Relaxed structures: amorphous Al51Si49 oxynitride with 11% N

A learned potential made each cell by melting and quenching, and set its density. DFT then relaxed only the atoms.

A cell of the glass (Al16N6O45Si15), relaxed in r2SCAN:
82
Lattice="10.1406 0 0 0 10.1406 0 0 0 10.1406" pbc="T T T"
O 4.996 9.995 0.194
Si 5.243 5.905 0.345
O 4.917 7.488 0.271
Al 2.166 2.644 0.993
Si 2.199 5.662 0.98
O 0.679 1.815 1.105
O 6.323 2.354 1.069
Si 5.13 8.746 1.25
O 3.873 5.364 1.31
O 6.487 5.663 1.273
O 1.772 7.141 1.373
Al 2.124 8.842 1.476
O 3.694 2.672 2.031
O 8.782 4.303 2.001
N 1.58 4.377 1.967
O 6.463 8.685 2.14
Si 5.295 2.351 2.276
O 3.83 8.712 2.311
Al 10.09 1 2.401
O 8.619 0.081 2.485
Al 7.147 4.684 2.484
Si 0.043 4.048 2.744
O 1.229 9.85 2.72
O 5.577 3.826 3.043
Al 3.773 4.462 3.002
Si 7.806 8.951 3.043
O 5.581 1.097 3.277
O 8.687 7.62 3.259
O 10.078 2.52 3.444
O 4.415 6.191 3.977
O 7.229 5.45 4.13
Al 3.756 7.875 4.069
O 9.792 4.784 4.278
O 7.603 2.273 4.4
Al 8.768 6.323 4.449
O 2.068 8.128 4.401
Si 1.582 9.68 4.372
Si 6.661 0.987 4.523
O 3.272 3.926 4.577
O 2.817 0.5 4.724
N 7.291 9.472 4.705
Al 9.107 3.032 4.922
Al 5.687 5.448 5.042
N 0.25 0.088 5.28
O 4.544 8.855 5.376
Al 8.956 9.186 5.705
O 1.371 2.501 5.751
O 5.694 1.153 5.862
O 8.978 7.384 5.873
Al 3.959 0.425 5.989
Si 2.689 3.375 5.956
Al 6.063 8.452 6.151
O 6.084 6.681 6.298
O 5.74 4.178 6.413
Si 0.413 1.371 6.501
O 3.72 2.269 6.62
N 9.207 2.442 6.64
Al 5.415 2.547 6.982
O 2.491 4.575 7.028
O 8.678 9.814 7.272
N 8.257 5.065 7.423
Al 6.481 5.41 7.594
Al 9.154 6.657 7.569
O 0.716 6.438 7.747
O 1.175 0.799 7.834
N 6.156 9.124 7.85
Si 8.991 3.598 7.919
O 3.683 0.075 7.951
Si 1.432 5.08 8.163
O 5.732 1.643 8.53
O 0.367 3.909 8.495
Si 7.795 9.211 8.478
Si 5.19 0.036 8.707
O 8.318 7.701 8.708
Si 2.325 0.645 8.963
O 5.439 5.339 9.001
O 8.122 2.956 9.103
O 2.802 2.036 9.61
O 2.245 5.31 9.558
O 7.693 0.114 9.712
Al 7.142 1.772 9.783
O 2.134 9.624 10.066

A cell of the glass (Al15N5O45Si15), relaxed in r2SCAN:
80
Lattice="10.0735 0 0 0 10.0735 0 0 0 10.0735" pbc="T T T"
O 2.629 4.168 0.092
O 5.537 3.444 0.174
N 0.221 1.104 0.595
Si 6.465 2.137 0.561
O 8.056 2.64 0.742
O 4.621 8.491 0.658
Al 4.19 4.485 0.796
Si 8.766 6.549 0.887
O 9.477 5.102 0.959
Al 0.294 9.424 1.209
Al 1.405 6.843 1.373
O 2.016 8.615 1.413
O 9.889 7.632 1.513
O 7.472 6.671 1.805
Si 3.593 8.88 1.806
Al 9.288 1.755 1.918
O 6.188 1.5 2.061
O 3.846 0.328 2.365
O 4.666 4.725 2.421
O 1.933 5.722 2.545
O 9.323 0.034 2.714
Si 5.263 0.681 3.098
O 3.749 7.864 3.08
O 9.678 2.847 3.191
Al 7.697 6.588 3.559
O 5.794 9.28 3.655
Si 4.917 5.108 3.927
O 8.637 5.166 3.965
O 5.831 6.626 4.035
Si 2.024 5.739 4.164
Si 4.911 8.015 4.188
O 8.302 8.074 4.191
Si 9.609 3.958 4.32
Si 8.896 9.579 4.283
O 5.249 1.516 4.49
O 6.014 4.182 4.654
O 1.408 7.113 4.665
N 3.51 5.238 4.838
O 0.988 4.597 4.868
N 7.962 0.719 5.029
O 0.121 9.491 5.259
Si 6.43 1.16 5.568
O 4.252 8.094 5.655
O 9.59 3.124 5.837
Al 0.584 7.948 5.893
Si 6.485 4.2 6.227
O 3.053 0.23 6.33
O 7.02 2.584 6.349
Al 8.696 1.708 6.423
O 2.455 2.897 6.504
Al 3.568 4.446 6.529
O 7.638 5.291 6.46
O 5.932 0.25 6.765
Al 0.887 3.89 6.801
Si 3.355 8.79 6.832
O 9.59 7.144 7.095
O 1.899 8.109 7.194
Si 2.757 1.495 7.325
N 5.185 4.375 7.264
O 2.245 5.135 7.52
Al 8.016 6.292 7.888
O 9.025 1.168 8.031
O 1.445 1.154 8.146
O 4.305 8.822 8.204
Al 5.24 0.46 8.323
O 3.997 1.646 8.301
O 6.373 6.878 8.399
N 0.28 4.035 8.569
Al 0.401 7.576 8.584
Al 5.869 4.983 8.842
Si 0.166 0.74 9.03
O 7.608 4.726 8.974
Si 1.67 4.858 9.088
Al 5.039 7.529 9.334
O 0.289 9.154 9.321
O 8.839 7.013 9.389
O 6.306 0.934 9.593
O 1.463 6.475 9.649
Al 8.951 3.955 9.78
O 4.637 5.861 9.837

A cell of the glass (Al16N6O45Si15), relaxed in r2SCAN:
82
Lattice="10.1406 0 0 0 10.1406 0 0 0 10.1406" pbc="T T T"
Si 3.274 0.121 0.065
N 6.53 3.002 0.109
Si 1.246 5.104 0.131
O 4.373 1.157 0.596
Al 6.058 1.232 0.559
O 9.834 5.005 0.652
N 7.119 5.56 0.79
O 9.329 2.184 0.902
O 3.532 8.96 1.028
O 2.368 5.088 1.232
Si 6.595 7.188 1.159
Si 6.479 4.098 1.446
O 7.104 0.995 1.916
O 5.154 7.108 1.933
O 5.031 4.121 2.101
O 7.728 7.853 2.099
Si 8.391 1.921 2.202
O 2.336 2.606 2.203
Al 3.252 4.124 2.403
Si 4.09 8.25 2.372
O 7.686 3.506 2.597
O 1.769 0.005 2.733
O 0.081 7.971 2.821
O 2.747 7.752 3.136
Si 2.343 1.435 3.28
Si 8.703 7.59 3.369
Si 1.421 8.686 3.394
O 4.974 9.129 3.495
N 9.117 1.33 3.571
O 3.947 1.324 3.766
O 8.596 6.032 3.837
O 3.061 4.553 4.101
Al 8.33 4.375 4.172
Si 4.858 0.219 4.528
Al 8.143 0.218 4.655
N 8.253 8.569 4.691
N 1.605 1.764 4.777
Si 10.082 2.006 4.822
O 6.375 0.984 4.941
O 9.661 3.557 4.935
O 1.232 8.928 4.964
O 7.126 3.956 5.48
Si 3.582 4.575 5.592
O 4.589 5.791 5.848
Al 6.083 2.568 5.876
O 4.347 3.024 5.871
O 9.286 0.961 5.987
Al 2.97 1.63 5.981
N 4.102 0.126 6.053
Al 8.475 7.693 6.252
Al 1.36 8.173 6.455
O 7.357 6.397 6.622
O 10.108 7.051 6.725
O 2.465 4.479 6.824
Al 5.59 6.545 7.011
O 2.981 7.908 6.969
Al 7.38 4.671 7.185
Si 4.005 9.1 7.289
O 2.174 1.963 7.501
O 5.499 8.305 7.462
O 8.173 9.062 7.505
Al 9.538 0.13 7.558
O 6.611 2.749 7.604
O 0.643 9.056 7.932
Si 2.457 3.425 8.087
O 5.88 5.179 8.113
Al 0.155 7.333 8.514
O 9.446 1.517 8.642
Al 6.788 9.072 8.642
O 8.395 4.284 8.66
O 3.756 9.793 8.71
O 3.809 3.507 8.912
Al 5.476 3.654 8.86
Al 7.84 2.297 9.02
O 6.895 0.612 9.223
O 1.36 6.318 9.223
O 8.796 6.87 9.232
O 1.283 3.612 9.317
Al 0.554 1.924 9.939
Si 8.525 5.438 9.917
O 6.428 8.105 9.998
O 1.783 0.736 10.128

A cell of the glass (Al15N5O45Si15), relaxed in r2SCAN:
80
Lattice="10.0735 0 0 0 10.0735 0 0 0 10.0735" pbc="T T T"
O 3.61 8.743 0.139
O 6.484 8.94 0.101
Si 0.812 1.224 0.466
O 7.846 5.334 0.734
O 5.792 6.703 0.838
Al 6.149 4.956 0.925
O 2.093 6.682 0.929
O 8.898 7.492 0.937
O 3.893 1.985 1.03
Si 9.362 5.815 1.007
Al 5.006 8.278 0.955
O 9.802 0.268 1.214
O 6.929 0.937 1.463
O 1.469 1.716 1.913
O 6.257 3.594 1.982
Al 9.589 8.732 1.988
Si 2.874 2.581 2.104
O 2.611 4.133 2.059
Al 1.825 5.653 2.284
Si 7.186 2.395 2.37
O 0.05 5.569 2.381
O 8.757 2.52 2.511
O 5.388 8.829 2.657
O 0.956 8.544 2.815
Al 9.705 1.096 2.865
O 8.494 9.596 3.097
Al 6.81 9.973 3.105
O 3.377 2.192 3.605
O 2.621 6.467 3.633
O 6.636 1.657 3.74
Al 1.828 8.008 4.144
O 3.468 9.684 4.237
Si 4.869 8.764 4.293
O 0.364 1.058 4.388
O 5.157 4.868 4.723
Si 3.366 1.152 4.774
O 6.132 9.651 4.8
Al 3.696 5.878 4.971
O 4.618 7.411 5.001
Al 6.348 1.436 5.485
O 0.332 3.407 5.521
Si 0.585 1.798 5.766
N 1.79 8.105 5.848
O 4.593 1.397 5.852
O 2.453 5.002 5.908
O 2.27 1.562 5.956
Si 6.124 4.814 6.012
O 7.49 5.779 6.019
O 6.583 3.207 6.278
Si 1.013 4.59 6.446
O 7.514 0.973 6.695
O 0.006 5.946 6.811
N 9.126 8.223 6.89
O 0.009 1.047 7.037
Si 8.412 6.67 7.048
Si 0.739 7.775 6.994
O 5.186 5.269 7.228
Al 3.5 1.395 7.339
Al 8.787 9.976 7.37
Al 7.33 2.444 7.787
O 1.079 3.75 7.833
O 3.437 9.86 7.868
O 3.779 2.807 8.285
O 8.526 3.568 8.333
Al 4.092 4.617 8.354
O 7.645 6.687 8.458
N 1.437 7.879 8.626
O 2.772 5.578 8.708
Si 9.989 3.823 8.962
Si 2.577 9.149 9.042
O 8.397 0.118 9.084
N 6.239 1.672 9.092
Si 1.657 6.374 9.501
O 1.721 0.393 9.563
N 0.193 5.37 9.7
Al 4.812 2.532 9.767
O 5.099 4.283 9.798
Si 7.036 0.432 9.877
O 0.204 2.562 9.941
Al 7.34 7.245 10.047

A cell of the glass (Al16N6O45Si15), relaxed in r2SCAN:
82
Lattice="10.1406 0 0 0 10.1406 0 0 0 10.1406" pbc="T T T"
Si 4.76 6.92 0.23
O 3.97 8.322 0.278
O 0.709 6.076 0.577
O 3.384 2.905 0.848
O 7.399 9.391 0.841
Si 7.193 0.882 0.928
O 0.79 1.227 0.937
O 4.17 5.556 0.942
Si 4.233 1.489 1.028
O 8.623 7.287 1.098
O 8.796 4.506 1.338
O 5.952 7.088 1.4
O 5.765 1.387 1.46
Si 9.56 5.896 1.508
Al 1.928 2.121 1.87
O 8.112 1.7 1.993
N 3.227 0.802 2.149
Al 7.326 8.039 2.193
Al 7.919 3.608 2.541
O 6.359 4.317 2.7
Al 5.395 5.745 2.684
O 1.241 3.025 3.091
O 9.687 6.051 3.129
O 7.625 9.463 3.322
Al 8.357 1.067 3.676
O 4.009 6.14 3.678
O 6.846 6.965 3.705
Si 3.449 0.423 3.787
O 8.704 2.902 4.02
O 4.725 9.615 4.014
O 0.035 8.281 4.222
O 9.939 0.742 4.427
O 2.166 9.778 4.379
Al 0.292 2.646 4.46
Al 6.325 9.545 4.476
Si 10.121 6.689 4.555
O 3.586 1.802 4.651
O 6.936 1.087 4.88
O 1.468 6.114 4.88
Si 0.688 9.572 4.945
Si 3.103 5.822 4.961
Si 7.114 6.769 5.333
O 3.445 4.322 5.445
Si 2.895 2.807 5.747
N 8.8 6.493 5.763
O 6.562 8.401 5.849
N 1.23 2.879 5.951
O 6.124 5.782 6.088
O 3.533 6.817 6.206
Si 6.883 1.692 6.389
O 0.671 9.303 6.519
O 6.296 3.08 6.885
O 8.285 1.192 7.066
O 5.751 0.714 7.157
O 3.447 2.357 7.21
Al 5.885 9.074 7.356
Si 9.002 6.029 7.492
Al 1.047 3.48 7.674
Si 3.621 7.199 7.737
N 0.113 5.026 7.808
Al 6.018 5.08 7.763
O 4.164 8.828 7.772
Al 4.933 2.242 8.026
Al 0.71 8.683 8.11
O 7.597 5.701 8.219
O 2.059 7.305 8.365
O 9.49 7.448 8.43
O 7.293 9.114 8.425
Si 8.194 0.426 8.478
O 0.585 2.118 8.638
N 4.849 6.46 8.671
O 5.151 3.779 8.919
O 2.345 4.466 8.902
Al 1.17 5.78 9.064
O 1.842 9.859 9.061
N 9.559 9.866 9.176
Al 3.531 9.561 9.317
O 4.332 0.986 9.547
O 7.424 1.401 9.538
Si 0.684 0.851 9.555
Al 8.505 8.343 9.736
Al 3.76 4.287 9.903

A cell of the glass (Al15N5O43Si14), relaxed in r2SCAN:
77
Lattice="9.9301 0 0 0 9.9301 0 0 0 9.9301" pbc="T T T"
Si 5.45 0.312 0.025
Si 1.452 4.045 0.187
O 0.361 2.849 0.401
O 2.894 3.388 0.374
Al 0.658 8.466 0.379
O 4.128 9.457 0.488
Al 8.249 0.13 0.576
Si 4.492 3.256 0.572
O 8.615 5.81 0.684
Si 3.824 7.868 0.711
O 0.256 0.211 0.857
O 6.598 9.9 1.086
O 1.144 5.176 1.327
O 2.274 8.031 1.306
Si 0.236 1.718 1.53
Si 9.707 5.887 1.849
O 4.818 7.298 1.943
O 0.074 7.513 1.994
O 8.603 1.548 2.051
N 4.995 3.463 2.097
O 1.241 2.021 2.704
Al 1.557 7.908 3.009
O 9.08 5.235 3.148
Si 4.929 2.76 3.531
Si 5.282 7.628 3.475
Al 7.843 1.693 3.583
O 6.101 1.481 3.71
O 1.52 9.385 3.822
Al 1.964 1.078 3.942
O 6.869 8.136 3.903
O 4.381 8.868 3.921
O 1.725 6.497 3.981
N 3.682 1.78 4.322
O 5.065 6.323 4.442
Al 4.89 0.421 4.587
O 8.432 0.366 4.598
O 8.636 2.871 4.676
O 5.517 3.716 4.741
Al 8.806 4.639 4.685
Si 7.509 9.075 5.075
O 2.678 4.398 5.34
Si 5.671 5.159 5.38
O 7.351 5.468 5.432
Si 1.79 5.728 5.381
O 1.335 1.808 5.515
Al 2.899 2.745 5.794
O 0.211 5.099 5.783
O 6.111 9.724 5.847
Al 9.576 1.856 5.877
O 8.413 8.253 6.197
O 2.099 6.691 6.611
Al 7.597 6.714 6.709
O 5.299 5.003 6.981
O 6.023 7.446 6.986
O 3.79 8.95 6.976
O 8.987 0.68 7.183
O 3.856 2.468 7.154
Si 5.36 8.908 7.196
O 9.261 3.068 7.316
O 6.771 2.485 7.403
Al 9.842 4.806 7.589
Al 5.233 3.209 7.795
Al 2.684 7.791 7.804
Al 9.391 8.871 7.818
Si 8.164 1.983 7.986
N 8.694 6.152 7.969
O 1.15 8.554 8.462
O 5.922 9.701 8.467
O 1.237 4.639 8.647
Al 5.128 5.962 8.678
N 3.738 7.05 9.157
O 5.094 4.249 9.289
Si 8.082 6.784 9.44
O 8.127 1.516 9.463
O 6.496 6.678 9.451
N 8.724 8.432 9.532
O 5.03 1.873 9.733
